Relaxed surfaces of AlTl3Cu2Mo4O16 (I-42d)

Miller indices refer to the conventional cell with roughly a = 11.8 Å, c = 11.7 Å. A slab's termination, or an adsorbate's site, needn't be the most stable one. Unless it was free, the lattice is the bulk crystal's, which may come from another functional.

A (101) slab (2 Al, 4 Cu, 8 Mo, 32 O and 6 Tl atoms), relaxed in r2SCAN+U with the first 30 atoms held:
52
Lattice="10.2345 0 0 -3.2821 9.694 0 0 0 25.2143" pbc="T T F"
Mo 1.932 7.933 10.522
O 0.203 7.985 10.535
O 5.32 8 10.543
Mo 7.049 8.038 10.581
O 2.485 9.518 11.085
O 7.83 4.213 11.218
Tl 3.365 1.257 11.411
O 0.332 2.627 11.439
Al 3.282 4.986 11.568
O 2.507 6.561 11.629
O 5.022 5.157 11.733
O 8.554 0.837 12.323
O -2.61 7.794 12.328
Mo 6.506 4.26 12.392
Cu 6.609 0.758 12.607
Tl -0.277 5.426 12.607
Mo -0.274 1.784 12.822
O 6.061 2.625 12.891
O 2.714 3.976 12.887
O 1.05 0.665 13.481
O -0.095 8.427 13.585
Al -1.835 8.656 13.646
O 7.11 5.105 13.776
Tl 4.84 7.539 13.803
O -0.744 3.022 13.996
O 2.713 9.354 14.129
Mo 3.129 3.509 14.634
O 3.648 1.859 14.672
O 1.993 6.702 14.68
Mo 1.389 8.323 14.693
O 2.698 4.814 7.302
Tl 4.56 6.534 8.025
O 1.431 2.442 8.279
Mo 1.866 4.081 8.633
O 2.505 7.603 8.905
O 0.389 4.959 9.075
Tl 9.303 1.876 9.296
Cu -1.108 5.9 9.346
O 7.578 6.803 9.408
O 3.028 4.137 10.07
O -2.688 9.63 10.079
O -2.488 8.095 15.157
Cu -0.116 4.375 15.266
O 4.446 4.503 15.276
O 1.664 3.633 15.567
Tl 5.778 1.525 16.031
O -0.715 5.937 16.073
Cu 5.69 5.345 16.213
O 1.085 8.892 16.293
Mo -1.976 7.064 16.613
O 6.833 6.197 17.269
O -1.384 8.034 17.859

A (101) slab (2 Al, 4 Cu, 8 Mo, 32 O and 6 Tl atoms), relaxed in r2SCAN+U with the first 30 atoms held:
52
Lattice="10.2345 0 0 -3.2821 9.694 0 0 0 25.2143" pbc="T T F"
Mo 1.932 7.933 9.298
O 0.203 7.985 9.311
O 5.32 8 9.319
Mo 7.049 8.038 9.358
O 2.485 9.518 9.862
O 7.83 4.213 9.995
Tl 3.365 1.257 10.188
O 0.332 2.627 10.215
Al 3.282 4.986 10.345
O 2.507 6.561 10.406
O 5.022 5.157 10.51
O 8.554 0.837 11.1
O -2.61 7.794 11.104
Mo 6.506 4.26 11.169
Cu 6.609 0.758 11.384
Tl -0.277 5.426 11.384
Mo -0.274 1.784 11.599
O 6.061 2.625 11.668
O 2.714 3.976 11.663
O 1.05 0.665 12.258
O -0.095 8.427 12.362
Al -1.835 8.656 12.423
O 7.11 5.105 12.553
Tl 4.84 7.539 12.58
O -0.744 3.022 12.773
O 2.713 9.354 12.906
O 3.648 1.859 13.448
Mo 3.129 3.509 13.41
O 1.993 6.702 13.456
Mo 1.389 8.323 13.469
O 2.654 4.797 6.063
Tl 4.572 6.441 6.914
O 1.448 2.414 7.071
Mo 1.85 4.064 7.409
O 2.512 7.604 7.685
O 0.352 4.905 7.853
Tl 9.302 1.874 8.076
Cu -1.131 5.859 8.14
O 7.576 6.802 8.186
O 3.033 4.159 8.833
O -2.687 9.629 8.857
O -2.489 8.081 13.931
Cu -0.144 4.369 14.022
O 4.45 4.505 14.045
O 1.671 3.644 14.349
Tl 5.766 1.515 14.826
O -0.705 5.929 14.854
Cu 5.698 5.338 14.987
O 1.084 8.891 15.07
Mo -1.972 7.051 15.389
O 6.842 6.178 16.051
O -1.385 8.028 16.632

A (101) slab (2 Al, 4 Cu, 8 Mo, 32 O and 6 Tl atoms), relaxed in r2SCAN+U with the first 11 atoms held:
52
Lattice="10.2345 0 0 -3.2821 9.694 0 0 0 25.2143" pbc="T T F"
O 2.654 4.797 6.073
Tl 4.572 6.441 6.923
O 1.448 2.414 7.081
Mo 1.85 4.064 7.419
O 2.512 7.604 7.695
O 0.352 4.905 7.862
Tl 9.302 1.874 8.086
Cu -1.131 5.859 8.149
O 7.576 6.802 8.196
O 3.033 4.159 8.842
O -2.687 9.629 8.867
O 0.1 7.845 9.196
O 5.278 7.979 9.227
Mo 1.848 7.868 9.279
Mo 7 8.029 9.349
Tl 2.898 1.065 9.805
O 2.289 9.474 9.864
O 0.233 2.685 10.164
O 7.657 4.15 10.217
Al 3.208 4.91 10.429
O 2.408 6.478 10.378
O 4.91 5.102 10.813
O 8.499 0.848 11.106
O 7.558 7.718 11.076
Cu 6.562 0.719 11.23
Tl -0.434 5.489 11.16
Mo 6.41 4.185 11.436
Mo -0.314 1.77 11.56
O 2.532 3.859 11.662
O 6.008 2.522 11.899
O 1.042 0.609 12.027
O -0.178 8.243 12.384
Al -1.889 8.613 12.409
O -0.74 2.906 12.843
O 7.035 5.068 12.798
Tl 4.751 7.266 12.808
O 2.61 9.314 12.808
Mo 2.897 3.467 13.441
O 2.156 6.62 13.408
Mo 1.375 8.18 13.441
O 3.384 1.804 13.576
Cu -0.361 4.431 13.875
O -2.618 8.14 13.912
O 4.294 4.421 14.005
O 1.478 3.712 14.399
Tl 5.702 1.557 14.596
O -0.693 6.056 14.688
Cu 5.615 5.229 14.9
O 1.102 8.73 15.04
Mo -2.041 7.047 15.306
O 6.83 6.06 15.91
O -1.499 7.988 16.594

A (101) slab with CO added as an adsorbate (2 Al, 1 C, 4 Cu, 8 Mo, 33 O and 6 Tl atoms), relaxed in r2SCAN+U with the first 11 atoms held:
54
Lattice="10.2345 0 0 -3.2821 9.694 0 0 0 25.2143" pbc="T T F"
O 2.654 4.797 6.073
Tl 4.572 6.441 6.923
O 1.448 2.414 7.081
Mo 1.85 4.064 7.419
O 2.512 7.604 7.695
O 0.352 4.905 7.862
Tl 9.302 1.874 8.086
Cu -1.131 5.859 8.149
O 7.576 6.802 8.196
O 3.033 4.159 8.842
O -2.687 9.629 8.867
O 0.083 7.852 9.142
Mo 1.824 7.871 9.267
O 5.332 7.954 9.376
Mo 7.06 8.02 9.381
Tl 2.926 1.096 9.61
O 2.259 9.499 9.819
O 7.662 4.112 9.956
O 0.314 2.615 10.169
Al 3.222 4.933 10.414
O 2.417 6.497 10.366
O 4.947 5.084 10.724
Cu 6.792 0.593 11.015
O -2.526 7.724 11.083
Mo 6.47 4.124 11.219
O 8.664 0.798 11.283
Tl -0.387 5.368 11.509
Mo -0.117 1.727 11.617
O 6.083 2.451 11.654
O 2.554 3.91 11.681
O 1.265 0.582 12.035
O 0.067 8.203 12.288
Al -1.643 8.583 12.373
O 7.189 4.945 12.579
Tl 4.983 7.282 12.624
O 2.878 9.273 12.714
O -0.442 2.898 12.888
O 2.391 6.575 13.34
Mo 1.629 8.145 13.334
Mo 3.033 3.533 13.429
O 3.53 1.875 13.519
O 4.488 4.454 13.871
O -2.282 8.04 13.9
Tl 5.968 1.654 14.294
O -0.56 5.693 14.341
O 1.72 3.761 14.539
Cu -0.231 3.77 14.785
Cu 5.874 5.129 14.77
O 1.31 8.687 14.921
Mo -1.719 6.782 15.149
O 7.129 5.858 15.805
C 9.153 2.995 16.134
O -0.986 7.527 16.471
O 8.607 2.517 17.009
